Relaxed structures from a DFT study of the reaction Rh(acac)(CO)2* → Rh(acac)(CO)* + CO* on Rh(111) precovered with 10.2 O per nm²

They can include metastable forms and reference structures, such as a clean host or a free molecule. Learned potentials proposed many of the starting structures, and made any amorphous part.

A slab (O16Rh100), relaxed in rev-vdW-DF2 with the first 50 atoms held:
116
Lattice="13.4753 0 0 -6.7377 11.67 0 0 0 25" pbc="T T F"
Rh 0 1.556 6
Rh 2.695 1.556 6
Rh 5.39 1.556 6
Rh 8.085 1.556 6
Rh 10.78 1.556 6
Rh -1.347 3.89 6
Rh 1.348 3.89 6
Rh 4.043 3.89 6
Rh 6.738 3.89 6
Rh 9.433 3.89 6
Rh -2.695 6.224 6
Rh 0 6.224 6
Rh 2.695 6.224 6
Rh 5.39 6.224 6
Rh 8.085 6.224 6
Rh -4.043 8.558 6
Rh -1.347 8.558 6
Rh 1.348 8.558 6
Rh 4.043 8.558 6
Rh 6.738 8.558 6
Rh -5.39 10.892 6
Rh -2.695 10.892 6
Rh 0 10.892 6
Rh 2.695 10.892 6
Rh 5.39 10.892 6
Rh 1.348 0.778 8.2
Rh 4.043 0.778 8.2
Rh 6.738 0.778 8.2
Rh 9.433 0.778 8.2
Rh 12.128 0.778 8.2
Rh 0 3.112 8.2
Rh 2.695 3.112 8.2
Rh 5.39 3.112 8.2
Rh 8.085 3.112 8.2
Rh 10.78 3.112 8.2
Rh -1.347 5.446 8.2
Rh 1.348 5.446 8.2
Rh 4.043 5.446 8.2
Rh 6.738 5.446 8.2
Rh 9.433 5.446 8.2
Rh -2.695 7.78 8.2
Rh 0 7.78 8.2
Rh 2.695 7.78 8.2
Rh 5.39 7.78 8.2
Rh 8.085 7.78 8.2
Rh -4.043 10.114 8.2
Rh -1.347 10.114 8.2
Rh 1.348 10.114 8.2
Rh 4.043 10.114 8.2
Rh 6.738 10.114 8.2
Rh -0.002 0.012 10.338
Rh -1.338 2.341 10.348
Rh 4.033 6.989 10.344
Rh 2.691 0 10.4
Rh 8.095 0.015 10.351
Rh 10.781 0.001 10.366
Rh 1.347 2.338 10.403
Rh 4.043 2.327 10.393
Rh 6.726 2.338 10.378
Rh 9.435 2.333 10.386
Rh 0 4.664 10.401
Rh 2.702 4.67 10.354
Rh 5.387 4.664 10.372
Rh 8.074 4.68 10.365
Rh 10.781 4.656 10.361
Rh -4.033 7.012 10.368
Rh -1.349 7.003 10.394
Rh 1.336 7.003 10.386
Rh 6.726 6.995 10.401
Rh -5.382 9.344 10.374
Rh -2.698 9.337 10.369
Rh -0.008 9.344 10.368
Rh 2.695 9.326 10.367
Rh 5.39 9.323 10.351
Rh -1.35 11.656 10.364
Rh 4.048 8.545 12.535
Rh 5.308 10.858 12.548
Rh 5.395 1.526 12.621
Rh 10.78 1.504 12.554
Rh 1.388 3.92 12.643
Rh 4.113 3.875 12.64
Rh 9.413 3.869 12.614
Rh -2.698 6.196 12.616
Rh 2.734 6.285 12.648
Rh 8.064 6.279 12.627
Rh 1.372 8.585 12.611
Rh 6.715 8.554 12.622
Rh -2.706 10.832 12.648
Rh 0.057 10.876 12.647
Rh 2.773 10.909 12.578
Rh -0.059 1.595 12.657
Rh 8.142 1.552 12.653
Rh -1.355 3.801 12.652
Rh 6.731 3.91 12.657
Rh 5.385 6.232 12.701
Rh -4.022 8.593 12.691
Rh -1.4 8.593 12.651
Rh -5.484 10.893 12.669
Rh 2.681 1.524 12.768
Rh -0.011 6.237 12.76
O 6.768 0.772 13.838
O 9.402 5.444 13.823
O 1.512 10.143 13.848
O 4.093 0.706 13.877
O 1.241 0.767 13.889
O 11.978 2.233 13.927
O 8.104 3.101 13.871
O 2.737 3.164 13.868
O 5.421 4.661 13.926
O -1.4 5.369 13.861
O 1.423 5.465 13.873
O 4.064 7.156 13.902
O 8.054 7.808 13.876
O -0.01 7.877 13.858
O 6.554 10.119 13.855
O -2.693 9.335 13.971
